Relaxed structures: I4/mcm TiSb2(101) on Pm-3m ErMg(110)

2 cells of TiSb2(101) on 3 of ErMg(110), with [010] along [1-11]; the film is strained by +3.9% and −2.8% in the plane and −0.5% along its normal. The learned potential PET-MAD placed the film on the substrate, for up to three pairs of terminations. DFT then relaxed up to 6 Å on each side of the interface, with the rest of the substrate held and the rest of the film rigid, and the same atoms of each slab alone.

The interface (15 Er, 15 Mg, 24 Sb and 12 Ti atoms), relaxed in r2SCAN+rVV10:
66
Lattice="3.7485 5.3012 0 -7.497 5.3012 0 0 0 38.4" pbc="T T F"
Mg -1.876 2.641 6.852
Mg -5.624 7.942 6.852
Mg -1.876 7.942 6.852
Er -3.749 5.29 7.006
Er -0.001 5.29 7.006
Er -3.749 10.592 7.006
Er -0.005 2.649 9.541
Er -3.753 7.95 9.541
Er -0.005 7.95 9.541
Mg -5.622 5.301 9.625
Mg -1.874 5.301 9.625
Mg 1.875 5.301 9.625
Er 0 0 12.275
Mg -1.874 2.651 12.275
Mg 1.874 2.651 12.275
Er -3.749 5.301 12.275
Er 0 5.301 12.275
Mg -1.874 7.952 12.275
Er -0.08 7.861 14.728
Er -3.72 8.014 14.781
Er 0.045 2.748 14.887
Mg -2.034 5.27 15.087
Mg 2.009 5.363 15.171
Mg -5.57 5.345 15.292
Mg -2.219 2.727 17.215
Mg -5.445 8.021 17.44
Mg -1.703 8.213 17.363
Er -0.044 5.234 17.639
Er -3.428 5.537 18.203
Er -0.257 0.411 18.459
Sb -3.401 8.319 19.618
Sb -1.5 3.349 19.753
Ti -0.634 7.721 20.228
Ti 1.231 2.533 20.335
Sb 0.961 5.328 20.556
Sb -4.804 5.233 20.762
Sb -0.301 0.706 21.827
Sb -2.173 5.94 21.933
Ti -0.459 3.573 22.461
Ti -2.381 8.821 22.461
Sb -3.261 2.742 22.843
Sb -5.097 8.059 22.853
Sb -4.974 5.526 24.204
Sb 0.663 5.532 24.206
Ti -2.114 4.698 24.59
Ti -3.989 10.016 24.582
Sb -0.379 2.286 25.013
Sb -2.253 7.587 25.013
Sb -3.552 2.969 26.345
Sb 2.071 2.969 26.345
Ti -3.715 5.856 26.799
Ti 1.908 5.856 26.799
Sb -6.486 5.045 27.181
Sb -0.863 5.045 27.181
Sb -0.742 2.523 28.497
Sb -2.616 7.824 28.497
Ti -5.405 7.066 28.897
Ti 0.218 7.066 28.897
Sb -3.667 4.721 29.545
Sb 1.956 4.721 29.545
Sb -6.666 5.301 30.873
Sb -1.043 5.301 30.873
Ti 0.527 2.771 30.994
Ti -1.347 8.072 30.994
Sb -2.363 2.272 31.489
Sb -4.237 7.573 31.489

The strained slab of I4/mcm TiSb2(101) alone (24 Sb and 12 Ti atoms), relaxed in r2SCAN+rVV10:
36
Lattice="3.7485 5.3012 0 -7.497 5.3012 0 0 0 25.6" pbc="T T F"
Sb -1.655 3.103 6.999
Sb -3.529 8.404 6.998
Ti 1.044 2.585 7.504
Ti -0.831 7.886 7.504
Sb -4.89 5.338 7.67
Sb 0.733 5.338 7.67
Sb -0.379 0.623 8.906
Sb -2.254 5.925 8.907
Ti -0.531 3.57 9.613
Ti -2.405 8.871 9.613
Sb -3.311 2.817 10.003
Sb -5.184 8.118 10.003
Sb -5.042 5.583 11.315
Sb 0.581 5.583 11.315
Ti -2.192 4.79 11.703
Ti -4.066 10.091 11.702
Sb -0.453 2.357 12.138
Sb -2.328 7.658 12.138
Sb -3.627 3.041 13.47
Sb 1.996 3.041 13.47
Ti -3.789 5.927 13.924
Ti 1.833 5.927 13.924
Sb -6.561 5.116 14.306
Sb -0.938 5.116 14.306
Sb -0.816 2.594 15.621
Sb -2.69 7.896 15.621
Ti -5.479 7.137 16.022
Ti 0.143 7.137 16.022
Sb -3.741 4.792 16.669
Sb 1.882 4.792 16.669
Sb -6.741 5.372 17.998
Sb -1.118 5.372 17.998
Ti 0.453 2.842 18.119
Ti -1.421 8.143 18.119
Sb -2.437 2.343 18.613
Sb -4.311 7.644 18.613
